Relaxed structures from a DFT study of Co at the coincidence interface of Cu(111) with Ta-terminated trigonal Ta2N(0001)

They can include metastable forms and reference structures, such as a clean host or a free molecule. Learned potentials proposed many of the starting structures, and made any amorphous part.

A periodic cell (Cu91N18Ta36), relaxed in r2SCAN with the first 31 atoms held:
145
Lattice="8.849 2.1896 0 -6.3207 6.5687 0 0 0 24.4581" pbc="T T T"
N 0.414 4.614 19.546
N 3.371 5.349 19.546
N 1.256 7.543 19.546
N -0.437 1.718 19.59
N 2.528 2.434 19.555
N 5.494 3.158 19.59
N -2.545 3.871 19.59
N -4.647 6.081 19.555
N -1.689 6.802 19.555
Ta 1.271 1.219 20.847
Ta 4.208 1.929 20.847
Ta -2.966 5.6 20.847
Ta 7.206 2.64 20.903
Ta -0.844 3.46 20.903
Ta 2.095 4.14 20.853
Ta 4.999 4.837 20.903
Ta 0.005 6.324 20.853
Ta 2.941 7.042 20.853
Cu 0.53 4.938 23.033
Cu 3.032 5.288 23.033
Cu -3.376 7.295 23.031
Cu 1.479 7.28 23.033
Cu 0.284 0.52 23.115
Cu 1.645 2.766 23.072
Cu 4.096 3.133 23.115
Cu -1.868 5.094 23.115
Cu -4.493 5.151 23.072
Cu -0.961 7.4 23.072
Cu -0.794 2.678 23.284
Cu 6.504 2.988 23.284
Cu 5.651 5.271 23.284
Cu 2.958 2.185 0.721
Cu 1.735 4.367 0.684
Cu 0.379 6.531 0.684
Cu -4.64 6.585 0.721
Cu -2.122 6.563 0.72
Cu 2.93 6.624 0.683
Cu 0.463 2.143 0.811
Cu 5.408 2.177 0.81
Cu 7.939 2.181 0.762
Cu -0.805 4.332 0.761
Cu -3.356 4.445 0.809
Cu 4.23 4.441 0.761
Cu 6.738 4.381 0.884
Cu 4.199 1.45 2.83
Cu 1.698 1.462 2.831
Cu 0.433 3.659 2.819
Cu 2.948 3.653 2.801
Cu -0.848 5.84 2.801
Cu 1.682 5.842 2.775
Cu -3.381 5.859 2.831
Cu 4.196 5.854 2.818
Cu 0.414 8.014 2.818
Cu 2.944 8.035 2.801
Cu -0.836 1.456 2.852
Cu 5.46 3.646 2.851
Cu -2.111 3.668 2.851
Cu 0.416 0.729 4.884
Cu 2.944 0.734 4.887
Cu -0.849 2.929 4.886
Cu 1.677 2.932 4.885
Cu 4.205 2.925 4.885
Cu 6.742 2.92 4.886
Cu -4.647 5.105 4.883
Cu -2.108 5.114 4.885
Cu 0.42 5.12 4.891
Cu 2.936 5.112 4.89
Cu 5.468 5.108 4.886
Cu -0.839 7.301 4.884
Cu 1.684 7.295 4.889
Cu 0.398 2.2 6.933
Cu 2.951 2.211 6.919
Cu 5.487 2.203 6.934
Cu -3.376 4.363 6.933
Cu 6.735 4.381 6.949
Cu -4.661 6.569 6.918
Cu -2.101 6.556 6.919
Cu 7.981 2.191 6.961
Cu -0.839 4.365 6.962
Cu 1.682 4.386 6.991
Cu 4.216 4.399 6.962
Cu 0.416 6.568 6.991
Cu 2.939 6.572 6.989
Cu 4.248 1.44 8.904
Cu 1.676 1.509 8.906
Cu -3.419 5.819 8.905
Cu -0.863 1.492 9.029
Cu -2.135 3.626 9.028
Cu 5.503 3.648 9.028
Cu 3.035 3.685 9.029
Cu -0.869 5.743 9.029
Cu 2.866 8.096 9.028
Cu 0.458 3.619 9.086
Cu 1.677 5.842 9.097
Cu 4.211 5.897 9.086
Cu 0.364 8.009 9.086
Cu 2.945 0.737 10.771
Cu 0.514 1.134 11.105
Cu 4.499 2.64 11.103
Cu 2.069 3.008 11.134
Cu -2.511 5.002 11.102
Cu -4.909 5.417 11.132
Cu -0.974 6.924 11.132
Cu 6.901 2.929 11.171
Cu -0.941 3.066 11.171
Cu 0.49 4.974 11.2
Cu 5.389 4.967 11.168
Cu 3.022 5.256 11.2
Cu 1.518 7.306 11.2
Ta 2.934 0.735 13.257
Ta 3.751 3.679 13.344
Ta -1.242 5.125 13.345
Ta 2.508 8.726 13.347
Ta 5.914 1.485 13.355
Ta 0.799 2.939 13.354
Ta 6.728 4.384 13.386
Ta 1.673 5.842 13.394
Ta 4.626 6.538 13.352
N -0.428 1.693 14.649
N 2.514 2.421 14.628
N 5.45 3.171 14.65
N -2.53 3.911 14.65
N -4.632 6.092 14.628
N -1.71 6.827 14.628
N 0.41 4.625 14.68
N 3.362 5.359 14.68
N 1.25 7.547 14.679
Ta 1.255 1.22 15.916
Ta 4.199 1.952 15.915
Ta 7.151 2.685 15.936
Ta -0.856 3.411 15.936
Ta 2.097 4.136 15.935
Ta 5.049 4.873 15.936
Ta -2.96 5.607 15.915
Ta -0.016 6.334 15.936
Ta 2.943 7.066 15.936
Ta 5.892 1.46 18.287
Ta 8.844 2.191 18.288
Ta 0.834 2.909 18.285
Ta 3.792 3.64 18.288
Ta 6.736 4.373 18.31
Ta -1.276 5.1 18.288
Ta 1.679 5.834 18.279
Ta 4.634 6.562 18.286
Ta -3.376 7.293 18.278

A slab (CoCu90N18Ta36, net moment 1.9 μB), relaxed in r2SCAN with the first 31 atoms held:
145
Lattice="8.849 2.1896 0 -6.3207 6.5687 0 0 0 35.14" pbc="T T F"
N -0.431 1.711 12.709
N 2.533 2.427 12.674
N 5.499 3.151 12.709
N -2.539 3.864 12.709
N 0.419 4.607 12.664
N 3.376 5.342 12.664
N -4.642 6.074 12.674
N -1.684 6.795 12.674
N 1.262 7.536 12.664
Ta 1.276 1.212 13.966
Ta 4.213 1.922 13.966
Ta 7.211 2.633 14.022
Ta -0.839 3.453 14.022
Ta 2.1 4.133 13.972
Ta 5.005 4.83 14.022
Ta -2.961 5.592 13.966
Ta 0.01 6.317 13.972
Ta 2.946 7.035 13.972
Cu 0.289 0.513 16.234
Cu 1.651 2.758 16.191
Cu 4.101 3.126 16.234
Cu 0.535 4.931 16.152
Cu -4.488 5.143 16.191
Cu -1.862 5.087 16.234
Cu 3.038 5.28 16.152
Cu -3.371 7.288 16.15
Cu 1.484 7.273 16.152
Cu -0.956 7.393 16.191
Cu -0.789 2.671 16.403
Cu 6.509 2.981 16.403
Cu 5.657 5.264 16.403
Ta 0.84 2.911 6.503
Ta 3.793 3.641 6.503
Ta 6.741 4.37 6.499
Ta -1.265 5.098 6.503
Ta 1.685 5.83 6.508
Ta 4.635 6.559 6.504
Ta -3.372 7.29 6.502
Ta -0.422 8.021 6.503
Ta 2.526 8.751 6.502
N -0.425 1.693 7.779
N 2.528 2.422 7.778
N 5.479 3.154 7.78
N -2.528 3.88 7.78
N 0.419 4.61 7.78
N 3.374 5.341 7.78
N -4.636 6.072 7.778
N -1.687 6.801 7.779
N 1.263 7.534 7.78
Ta 1.264 1.207 9.038
Ta 4.214 1.935 9.039
Ta 7.162 2.665 9.043
Ta -0.843 3.394 9.043
Ta 2.108 4.125 9.042
Ta 5.057 4.856 9.044
Ta -2.951 5.585 9.039
Ta -0.001 6.314 9.042
Ta 2.949 7.046 9.041
Ta 0.839 2.905 11.396
Ta 3.797 3.634 11.398
Ta 6.743 4.368 11.417
Ta -1.269 5.096 11.397
Ta 1.685 5.828 11.387
Ta 4.641 6.555 11.397
Ta -3.371 7.287 11.389
Ta -0.422 8.023 11.396
Ta 2.53 8.752 11.396
Cu 2.962 2.17 18.296
Cu 7.943 2.167 18.339
Cu -0.801 4.317 18.339
Cu 1.741 4.351 18.255
Cu 4.237 4.427 18.339
Cu 0.381 6.517 18.255
Cu -4.634 6.569 18.297
Cu -2.119 6.55 18.297
Cu 2.936 6.611 18.257
Cu 0.467 2.125 18.389
Cu 5.411 2.165 18.388
Cu -3.347 4.431 18.39
Cu 6.743 4.366 18.467
Cu 1.685 5.821 20.332
Cu -0.831 1.434 20.439
Cu 1.703 1.437 20.412
Cu 4.199 1.43 20.411
Cu -2.106 3.648 20.439
Cu 0.438 3.633 20.391
Cu 2.952 3.63 20.372
Cu 5.463 3.628 20.438
Cu -3.376 5.841 20.412
Cu -0.847 5.82 20.372
Cu 4.204 5.838 20.392
Cu 0.412 7.996 20.39
Cu 2.948 8.016 20.373
Cu 0.42 5.092 22.439
Cu 2.941 5.085 22.438
Cu 1.685 7.269 22.438
Cu 0.425 0.7 22.472
Cu -0.842 2.899 22.475
Cu 1.683 2.897 22.459
Cu 4.202 2.893 22.472
Cu 6.739 2.89 22.474
Cu -4.64 5.087 22.46
Cu -2.109 5.095 22.471
Cu 5.47 5.088 22.476
Cu -3.375 7.276 22.483
Cu -0.847 7.274 22.46
Cu 0.416 2.165 24.529
Cu 2.941 2.168 24.537
Cu 5.47 2.166 24.532
Cu 8.003 2.161 24.523
Cu -3.377 4.357 24.529
Cu -0.845 4.36 24.522
Cu 1.677 4.359 24.513
Cu 4.203 4.355 24.526
Cu 6.736 4.356 24.53
Cu -4.638 6.544 24.538
Cu -2.111 6.548 24.536
Cu 0.415 6.548 24.517
Cu 2.943 6.544 24.514
Cu -0.85 1.428 26.581
Cu 1.674 1.428 26.592
Co 4.205 1.432 26.607
Cu -2.113 3.62 26.581
Cu 0.412 3.621 26.578
Cu 2.935 3.623 26.586
Cu 5.466 3.624 26.586
Cu -3.378 5.806 26.592
Cu -0.847 5.809 26.584
Cu 1.677 5.811 26.577
Cu 4.203 5.811 26.582
Cu 0.416 7.999 26.584
Cu 2.942 7.995 26.584
Cu 0.41 0.696 28.629
Cu -0.851 2.887 28.622
Cu 1.674 2.888 28.625
Cu 4.204 2.894 28.634
Cu 6.734 2.889 28.622
Cu -4.645 5.074 28.631
Cu -2.113 5.076 28.625
Cu 0.416 5.076 28.624
Cu 2.939 5.08 28.628
Cu 5.47 5.081 28.626
Cu -3.382 7.264 28.638
Cu -0.846 7.265 28.632
Cu 1.681 7.265 28.627

A slab (CoCu91N18Ta36, net moment 2.4 μB), relaxed in r2SCAN with the first 31 atoms held:
146
Lattice="8.849 2.1896 0 -6.3207 6.5687 0 0 0 35.14" pbc="T T F"
N -0.431 1.711 12.709
N 2.533 2.427 12.674
N 5.499 3.151 12.709
N -2.539 3.864 12.709
N 0.419 4.607 12.664
N 3.376 5.342 12.664
N -4.642 6.074 12.674
N -1.684 6.795 12.674
N 1.262 7.536 12.664
Ta 1.276 1.212 13.966
Ta 4.213 1.922 13.966
Ta 7.211 2.633 14.022
Ta -0.839 3.453 14.022
Ta 2.1 4.133 13.972
Ta 5.005 4.83 14.022
Ta -2.961 5.592 13.966
Ta 0.01 6.317 13.972
Ta 2.946 7.035 13.972
Cu 0.289 0.513 16.234
Cu 1.651 2.758 16.191
Cu 4.101 3.126 16.234
Cu 0.535 4.931 16.152
Cu -4.488 5.143 16.191
Cu -1.862 5.087 16.234
Cu 3.038 5.28 16.152
Cu -3.371 7.288 16.15
Cu 1.484 7.273 16.152
Cu -0.956 7.393 16.191
Cu -0.789 2.671 16.403
Cu 6.509 2.981 16.403
Cu 5.657 5.264 16.403
Co 7.164 2.665 4.656
Ta 6.739 4.379 6.45
Ta 0.845 2.915 6.495
Ta 3.787 3.643 6.495
Ta -1.265 5.099 6.505
Ta 1.686 5.824 6.499
Ta 4.636 6.559 6.506
Ta -3.371 7.29 6.505
Ta -0.428 8.014 6.454
Ta 2.535 8.748 6.454
N -0.425 1.692 7.765
N 2.526 2.43 7.782
N 5.481 3.154 7.765
N -2.531 3.896 7.792
N 0.427 4.608 7.783
N 3.369 5.337 7.783
N -4.62 6.068 7.791
N -1.698 6.791 7.79
N 1.262 7.537 7.765
Ta 1.265 1.206 9.046
Ta 4.214 1.935 9.047
Ta 7.162 2.667 9.028
Ta -0.003 6.314 9.049
Ta 2.951 7.047 9.049
Ta -0.844 3.397 9.05
Ta 2.108 4.127 9.054
Ta 5.058 4.859 9.05
Ta -2.95 5.586 9.063
Ta 0.839 2.905 11.4
Ta 3.797 3.634 11.401
Ta 6.743 4.367 11.419
Ta -1.267 5.095 11.407
Ta 1.686 5.827 11.391
Ta 4.639 6.553 11.405
Ta -3.371 7.29 11.398
Ta -0.421 8.023 11.398
Ta 2.53 8.753 11.399
Cu 2.962 2.171 18.296
Cu 7.943 2.167 18.339
Cu -0.801 4.317 18.339
Cu 1.741 4.352 18.255
Cu 4.237 4.428 18.339
Cu 0.381 6.518 18.255
Cu -4.634 6.57 18.297
Cu -2.119 6.551 18.297
Cu 2.936 6.612 18.257
Cu 0.467 2.125 18.389
Cu 5.411 2.166 18.389
Cu -3.347 4.431 18.39
Cu 6.743 4.368 18.468
Cu 1.685 5.822 20.332
Cu -0.831 1.435 20.44
Cu 1.703 1.438 20.412
Cu 4.199 1.432 20.412
Cu -2.105 3.65 20.44
Cu 0.439 3.634 20.392
Cu 2.953 3.631 20.372
Cu 5.463 3.629 20.439
Cu -3.375 5.842 20.413
Cu -0.847 5.821 20.373
Cu 4.204 5.839 20.392
Cu 0.413 7.997 20.391
Cu 2.949 8.018 20.373
Cu 0.421 5.092 22.439
Cu 2.941 5.086 22.438
Cu 1.686 7.271 22.437
Cu 0.425 0.701 22.472
Cu -0.841 2.9 22.476
Cu 1.684 2.898 22.46
Cu 4.202 2.894 22.473
Cu 6.74 2.891 22.475
Cu -4.639 5.088 22.46
Cu -2.108 5.096 22.473
Cu 5.471 5.089 22.476
Cu -3.374 7.277 22.485
Cu -0.846 7.275 22.461
Cu 0.417 2.166 24.531
Cu 2.941 2.17 24.536
Cu 5.47 2.169 24.531
Cu 8.002 2.162 24.524
Cu -3.376 4.359 24.531
Cu -0.845 4.361 24.524
Cu 1.679 4.359 24.515
Cu 4.203 4.359 24.524
Cu 6.737 4.357 24.532
Cu -4.639 6.544 24.536
Cu 0.418 6.548 24.515
Cu 2.944 6.545 24.515
Cu -2.11 6.55 24.536
Cu -0.851 1.428 26.583
Cu 1.677 1.43 26.59
Cu 4.205 1.432 26.59
Cu -2.112 3.622 26.584
Cu 0.414 3.621 26.581
Cu 2.938 3.622 26.584
Cu 5.467 3.623 26.584
Cu -3.377 5.81 26.591
Cu -0.848 5.812 26.583
Cu 1.677 5.811 26.577
Cu 4.204 5.811 26.582
Cu 0.414 7.999 26.581
Cu 2.942 7.997 26.584
Cu 0.412 0.697 28.628
Cu -0.851 2.888 28.624
Cu 1.676 2.888 28.627
Cu 4.205 2.89 28.627
Cu 6.733 2.889 28.624
Cu -4.643 5.077 28.628
Cu -2.113 5.078 28.627
Cu 0.415 5.078 28.623
Cu 2.941 5.078 28.624
Cu 5.47 5.079 28.625
Cu -3.379 7.267 28.632
Cu -0.849 7.268 28.626
Cu 1.678 7.267 28.623

A slab (CoCu90N18Ta36, net moment 1.9 μB), relaxed in r2SCAN with the first 31 atoms held:
145
Lattice="8.849 2.1896 0 -6.3207 6.5687 0 0 0 35.14" pbc="T T F"
N -0.431 1.711 12.709
N 2.533 2.427 12.674
N 5.499 3.151 12.709
N -2.539 3.864 12.709
N 0.419 4.607 12.664
N 3.376 5.342 12.664
N -4.642 6.074 12.674
N -1.684 6.795 12.674
N 1.262 7.536 12.664
Ta 1.276 1.212 13.966
Ta 4.213 1.922 13.966
Ta 7.211 2.633 14.022
Ta -0.839 3.453 14.022
Ta 2.1 4.133 13.972
Ta 5.005 4.83 14.022
Ta -2.961 5.592 13.966
Ta 0.01 6.317 13.972
Ta 2.946 7.035 13.972
Cu 0.289 0.513 16.234
Cu 1.651 2.758 16.191
Cu 4.101 3.126 16.234
Cu 0.535 4.931 16.152
Cu -4.488 5.143 16.191
Cu -1.862 5.087 16.234
Cu 3.038 5.28 16.152
Cu -3.371 7.288 16.15
Cu 1.484 7.273 16.152
Cu -0.956 7.393 16.191
Cu -0.789 2.671 16.403
Cu 6.509 2.981 16.403
Cu 5.657 5.264 16.403
Ta 0.84 2.911 6.503
Ta 3.793 3.641 6.503
Ta 6.741 4.37 6.499
Ta -1.265 5.098 6.503
Ta 1.684 5.83 6.508
Ta 4.635 6.559 6.504
Ta -3.372 7.29 6.502
Ta -0.422 8.021 6.503
Ta 2.526 8.751 6.502
N -0.425 1.693 7.779
N 2.528 2.422 7.778
N 5.479 3.154 7.78
N -2.528 3.88 7.78
N 0.419 4.61 7.78
N 3.374 5.341 7.78
N -4.636 6.072 7.778
N -1.687 6.802 7.778
N 1.262 7.535 7.78
Ta 1.264 1.207 9.038
Ta 4.214 1.935 9.039
Ta 7.162 2.665 9.043
Ta -0.843 3.394 9.043
Ta 2.108 4.125 9.041
Ta 5.057 4.856 9.043
Ta -2.951 5.585 9.039
Ta -0.001 6.314 9.042
Ta 2.949 7.046 9.041
Ta 0.838 2.905 11.396
Ta 3.797 3.634 11.398
Ta 6.743 4.368 11.417
Ta -1.27 5.096 11.397
Ta 1.685 5.828 11.387
Ta 4.641 6.555 11.396
Ta -3.371 7.287 11.388
Ta -0.422 8.023 11.396
Ta 2.53 8.752 11.396
Cu 2.961 2.17 18.296
Cu 7.942 2.167 18.34
Cu -0.801 4.317 18.34
Cu 1.74 4.351 18.256
Cu 4.237 4.428 18.338
Cu 0.38 6.517 18.255
Cu -4.634 6.569 18.298
Cu -2.119 6.55 18.297
Cu 2.935 6.611 18.257
Cu 0.467 2.124 18.389
Cu 5.411 2.166 18.389
Cu -3.348 4.431 18.391
Cu 6.742 4.367 18.468
Cu 1.683 5.822 20.332
Cu -0.832 1.434 20.44
Cu 1.702 1.437 20.413
Cu 4.198 1.431 20.412
Cu -2.106 3.649 20.441
Cu 0.437 3.632 20.391
Cu 2.953 3.631 20.371
Cu 5.462 3.629 20.44
Cu -3.376 5.841 20.414
Cu -0.848 5.82 20.373
Cu 4.203 5.838 20.392
Cu 0.412 7.996 20.391
Cu 2.949 8.017 20.374
Cu 0.418 5.089 22.438
Cu 2.939 5.086 22.438
Cu 1.684 7.27 22.438
Cu 0.424 0.7 22.473
Cu -0.843 2.899 22.476
Cu 1.685 2.897 22.459
Cu 4.201 2.894 22.473
Cu 6.738 2.89 22.475
Cu -4.64 5.087 22.461
Cu -2.11 5.096 22.476
Cu 5.469 5.089 22.478
Cu -3.375 7.276 22.486
Cu -0.848 7.274 22.461
Cu 0.42 2.167 24.528
Cu 2.941 2.169 24.539
Cu 5.469 2.166 24.53
Cu 8 2.161 24.524
Cu -3.377 4.359 24.535
Cu -0.848 4.358 24.527
Cu 1.677 4.358 24.514
Cu 4.201 4.359 24.526
Cu 6.736 4.356 24.532
Cu -4.64 6.543 24.538
Cu -2.111 6.55 24.541
Cu 0.415 6.541 24.511
Cu 2.942 6.545 24.515
Cu -0.844 1.432 26.577
Cu 1.678 1.431 26.592
Cu 4.205 1.436 26.598
Cu -2.118 3.619 26.591
Cu 0.412 3.623 26.583
Cu 2.935 3.622 26.587
Cu 5.466 3.621 26.582
Cu -3.379 5.812 26.596
Cu -0.852 5.808 26.587
Cu 1.675 5.808 26.577
Cu 4.2 5.812 26.586
Cu 0.411 7.987 26.575
Cu 2.939 7.998 26.585
Cu 0.421 0.694 28.634
Cu -0.858 2.886 28.632
Cu 1.663 2.887 28.63
Cu 4.189 2.895 28.638
Co 6.732 2.891 28.585
Cu -4.643 5.081 28.631
Cu -2.116 5.076 28.631
Cu 0.412 5.083 28.627
Cu 2.933 5.077 28.628
Cu 5.452 5.084 28.635
Cu -3.371 7.27 28.636
Cu -0.844 7.272 28.634
Cu 1.689 7.264 28.629

A slab (Cu91N18Ta36), relaxed in r2SCAN with the first 31 atoms held:
145
Lattice="8.849 2.1896 0 -6.3207 6.5687 0 0 0 35.14" pbc="T T F"
N -0.431 1.711 12.709
N 2.533 2.427 12.674
N 5.499 3.151 12.709
N -2.539 3.864 12.709
N 0.419 4.607 12.664
N 3.376 5.342 12.664
N -4.642 6.074 12.674
N -1.684 6.795 12.674
N 1.262 7.536 12.664
Ta 1.276 1.212 13.966
Ta 4.213 1.922 13.966
Ta 7.211 2.633 14.022
Ta -0.839 3.453 14.022
Ta 2.1 4.133 13.972
Ta 5.005 4.83 14.022
Ta -2.961 5.592 13.966
Ta 0.01 6.317 13.972
Ta 2.946 7.035 13.972
Cu 0.289 0.513 16.234
Cu 1.651 2.758 16.191
Cu 4.101 3.126 16.234
Cu 0.535 4.931 16.152
Cu -4.488 5.143 16.191
Cu -1.862 5.087 16.234
Cu 3.038 5.28 16.152
Cu -3.371 7.288 16.15
Cu 1.484 7.273 16.152
Cu -0.956 7.393 16.191
Cu -0.789 2.671 16.403
Cu 6.509 2.981 16.403
Cu 5.657 5.264 16.403
Ta 0.84 2.912 6.503
Ta 3.792 3.641 6.503
Ta 6.74 4.371 6.5
Ta -1.266 5.099 6.503
Ta 1.684 5.83 6.508
Ta 4.635 6.559 6.503
Ta -3.373 7.29 6.503
Ta -0.423 8.02 6.504
Ta 2.526 8.751 6.503
N -0.425 1.693 7.779
N 2.527 2.422 7.779
N 5.479 3.154 7.78
N -2.528 3.88 7.779
N 0.418 4.61 7.78
N 3.373 5.341 7.78
N -4.637 6.072 7.779
N -1.687 6.802 7.779
N 1.262 7.534 7.78
Ta 1.263 1.207 9.039
Ta 4.213 1.936 9.039
Ta 7.162 2.666 9.043
Ta -0.843 3.394 9.043
Ta 2.107 4.125 9.042
Ta 5.056 4.856 9.043
Ta -2.951 5.585 9.039
Ta -0.001 6.314 9.041
Ta 2.948 7.045 9.041
Ta 0.839 2.905 11.396
Ta 3.796 3.634 11.397
Ta 6.742 4.368 11.417
Ta -1.27 5.096 11.397
Ta 1.685 5.827 11.387
Ta 4.64 6.555 11.396
Ta -3.371 7.287 11.389
Ta -0.422 8.022 11.396
Ta 2.53 8.753 11.397
Cu 2.959 2.172 18.297
Cu 7.941 2.169 18.34
Cu -0.803 4.319 18.34
Cu 1.738 4.353 18.256
Cu 4.234 4.429 18.34
Cu 0.378 6.519 18.256
Cu -4.636 6.571 18.298
Cu -2.121 6.552 18.297
Cu 2.933 6.613 18.257
Cu 0.465 2.127 18.39
Cu 5.409 2.167 18.389
Cu -3.35 4.432 18.391
Cu 6.74 4.369 18.468
Cu 1.681 5.825 20.333
Cu -0.835 1.437 20.441
Cu 1.699 1.44 20.414
Cu 4.195 1.434 20.412
Cu 0.434 3.636 20.393
Cu 2.948 3.633 20.373
Cu 5.459 3.631 20.44
Cu -2.109 3.651 20.441
Cu -3.379 5.844 20.414
Cu -0.851 5.823 20.374
Cu 4.2 5.841 20.393
Cu 0.408 7.999 20.392
Cu 2.945 8.019 20.374
Cu 0.414 5.095 22.44
Cu 2.935 5.089 22.44
Cu 1.68 7.273 22.439
Cu 0.419 0.704 22.474
Cu -0.847 2.903 22.478
Cu 1.678 2.901 22.462
Cu 4.197 2.897 22.474
Cu 6.734 2.893 22.477
Cu -4.645 5.09 22.461
Cu -2.115 5.099 22.475
Cu 5.465 5.092 22.477
Cu -3.38 7.28 22.486
Cu -0.852 7.278 22.462
Cu 0.41 2.169 24.533
Cu 2.934 2.173 24.538
Cu 5.463 2.172 24.533
Cu 7.995 2.166 24.526
Cu -3.383 4.362 24.533
Cu -0.852 4.364 24.526
Cu 1.671 4.363 24.516
Cu 4.196 4.363 24.526
Cu 6.729 4.36 24.534
Cu -4.647 6.547 24.538
Cu 2.936 6.549 24.516
Cu -2.118 6.553 24.538
Cu 0.41 6.551 24.516
Cu -0.859 1.432 26.586
Cu 1.668 1.433 26.593
Cu 4.197 1.436 26.592
Cu -2.121 3.626 26.586
Cu 0.405 3.625 26.583
Cu 2.929 3.626 26.586
Cu 5.458 3.627 26.586
Cu -3.386 5.814 26.593
Cu -0.857 5.816 26.585
Cu 1.669 5.815 26.579
Cu 4.196 5.815 26.584
Cu 0.405 8.003 26.584
Cu 2.934 8.001 26.586
Cu 0.403 0.701 28.63
Cu -0.86 2.892 28.626
Cu 1.667 2.892 28.628
Cu 4.195 2.894 28.629
Cu 6.724 2.893 28.626
Cu -4.653 5.081 28.629
Cu -2.122 5.082 28.629
Cu 0.405 5.082 28.625
Cu 2.931 5.082 28.626
Cu 5.46 5.083 28.626
Cu -3.388 7.271 28.634
Cu -0.859 7.272 28.627
Cu 1.668 7.271 28.625
